Relaxed surfaces of Li3Ir2Al3 (R3m)

Miller indices refer to the conventional cell with roughly a = 4.3 Å, c = 20.9 Å. A slab's termination, or an adsorbate's site, needn't be the most stable one. Unless it was free, the lattice is the bulk crystal's, which may come from another functional.

A (0001) slab (6 Al, 4 Ir and 6 Li atoms), relaxed in RPBE with the first 8 atoms held:
16
Lattice="4.2857 0 0 -2.1428 3.7115 0 0 0 27.5771" pbc="T T F"
Li 2.143 1.237 10.767
Al 0 2.474 11.619
Ir 0 0 12.399
Li 2.143 1.237 13.393
Li 0 2.474 14.184
Al 0 0 15.091
Ir 2.143 1.237 16.056
Al 0 2.474 16.837
Li 0 0 7.097
Al 2.143 1.237 8.241
Ir 0 2.474 8.936
Al 0 0 9.821
Li 0 0 17.82
Al 2.143 1.237 18.797
Ir 0 2.474 19.271
Li 0 0 20.528

A (0001) slab with S added as an adsorbate (18 Al, 12 Ir, 18 Li and 1 S atoms), relaxed in RPBE with the first 36 atoms held:
49
Lattice="0 7.423 0 -6.4285 3.7115 0 0 0 27.5771" pbc="T T F"
Li 0 0 5.799
Li -2.143 3.712 5.799
Li -4.286 7.423 5.799
Ir -4.286 2.474 7.057
Ir 0 2.474 7.057
Ir -2.143 6.186 7.057
Al -2.143 1.237 7.53
Al -4.286 4.949 7.53
Al 0 4.949 7.53
Li 0 0 8.507
Li -2.143 3.712 8.507
Li -4.286 7.423 8.507
Al -4.286 2.474 9.491
Al 0 2.474 9.491
Al -2.143 6.186 9.491
Ir -2.143 1.237 10.271
Ir -4.286 4.949 10.271
Ir 0 4.949 10.271
Al 0 0 11.236
Al -2.143 3.712 11.236
Al -4.286 7.423 11.236
Li -4.286 2.474 12.143
Li 0 2.474 12.143
Li -2.143 6.186 12.143
Li -2.143 1.237 12.934
Li -4.286 4.949 12.934
Li 0 4.949 12.934
Ir 0 0 13.928
Ir -2.143 3.712 13.928
Ir -4.286 7.423 13.928
Al -4.286 2.474 14.708
Al 0 2.474 14.708
Al -2.143 6.186 14.708
Li -2.143 1.237 15.56
Li -4.286 4.949 15.56
Li 0 4.949 15.56
Al -0.013 0.008 16.577
Al -2.143 3.696 16.577
Al -4.273 7.431 16.577
Ir -4.298 2.482 17.298
Ir -6.416 6.193 17.298
Ir -2.143 6.172 17.298
Al -2.143 1.237 18.148
Al -4.286 4.949 18.077
Al 0 4.949 18.077
Li -0.182 0.105 19.567
Li -2.144 3.501 19.567
Li -4.104 7.529 19.567
S -2.143 1.237 20.429

A (0001) slab with S added as an adsorbate (18 Al, 12 Ir, 18 Li and 1 S atoms), relaxed in RPBE with the first 36 atoms held:
49
Lattice="0 7.423 0 -6.4285 3.7115 0 0 0 27.5771" pbc="T T F"
Li 0 0 5.799
Li -2.143 3.712 5.799
Li -4.286 7.423 5.799
Ir -4.286 2.474 7.057
Ir 0 2.474 7.057
Ir -2.143 6.186 7.057
Al -2.143 1.237 7.53
Al -4.286 4.949 7.53
Al 0 4.949 7.53
Li 0 0 8.507
Li -2.143 3.712 8.507
Li -4.286 7.423 8.507
Al -4.286 2.474 9.491
Al 0 2.474 9.491
Al -2.143 6.186 9.491
Ir -2.143 1.237 10.271
Ir -4.286 4.949 10.271
Ir 0 4.949 10.271
Al 0 0 11.236
Al -2.143 3.712 11.236
Al -4.286 7.423 11.236
Li -4.286 2.474 12.143
Li 0 2.474 12.143
Li -2.143 6.186 12.143
Li -2.143 1.237 12.934
Li -4.286 4.949 12.934
Li 0 4.949 12.934
Ir 0 0 13.928
Ir -2.143 3.712 13.928
Ir -4.286 7.423 13.928
Al -4.286 2.474 14.708
Al 0 2.474 14.708
Al -2.143 6.186 14.708
Li -2.143 1.237 15.56
Li -4.286 4.949 15.56
Li 0 4.949 15.56
Al -2.159 3.702 16.513
Al -4.299 7.437 16.528
Al -6.423 11.116 16.528
Ir -4.248 2.496 17.398
Ir -0.014 2.48 17.376
Ir -2.145 6.171 17.376
Al -4.304 4.999 18.026
Al -2.108 8.619 18.026
Al -0.029 4.932 18.197
Li -2.265 3.641 19.273
Li -0.078 0.061 19.395
Li -4.272 7.325 19.395
S -5.096 9.429 19.935

A (0001) slab (18 Al, 12 Ir and 18 Li atoms), relaxed in RPBE with the first 36 atoms held:
48
Lattice="0 7.423 0 -6.4285 3.7115 0 0 0 27.5771" pbc="T T F"
Li 0 0 5.799
Li -2.143 3.712 5.799
Li -4.286 7.423 5.799
Ir -4.286 2.474 7.057
Ir 0 2.474 7.057
Ir -2.143 6.186 7.057
Al -2.143 1.237 7.53
Al -4.286 4.949 7.53
Al 0 4.949 7.53
Li 0 0 8.507
Li -2.143 3.712 8.507
Li -4.286 7.423 8.507
Al -4.286 2.474 9.491
Al 0 2.474 9.491
Al -2.143 6.186 9.491
Ir -2.143 1.237 10.271
Ir -4.286 4.949 10.271
Ir 0 4.949 10.271
Al 0 0 11.236
Al -2.143 3.712 11.236
Al -4.286 7.423 11.236
Li -4.286 2.474 12.143
Li 0 2.474 12.143
Li -2.143 6.186 12.143
Li -2.143 1.237 12.934
Li -4.286 4.949 12.934
Li 0 4.949 12.934
Ir 0 0 13.928
Ir -2.143 3.712 13.928
Ir -4.286 7.423 13.928
Al -4.286 2.474 14.708
Al 0 2.474 14.708
Al -2.143 6.186 14.708
Li -2.143 1.237 15.56
Li -4.286 4.949 15.56
Li 0 4.949 15.56
Al 0 0 16.514
Al -2.143 3.711 16.514
Al -4.285 7.423 16.514
Ir -4.287 2.475 17.389
Ir -6.428 6.186 17.389
Ir -2.143 6.185 17.389
Al -2.143 1.237 18.082
Al -4.286 4.949 18.082
Al 0 4.949 18.082
Li -0.001 0.001 19.235
Li -2.144 3.71 19.234
Li -4.285 7.424 19.234
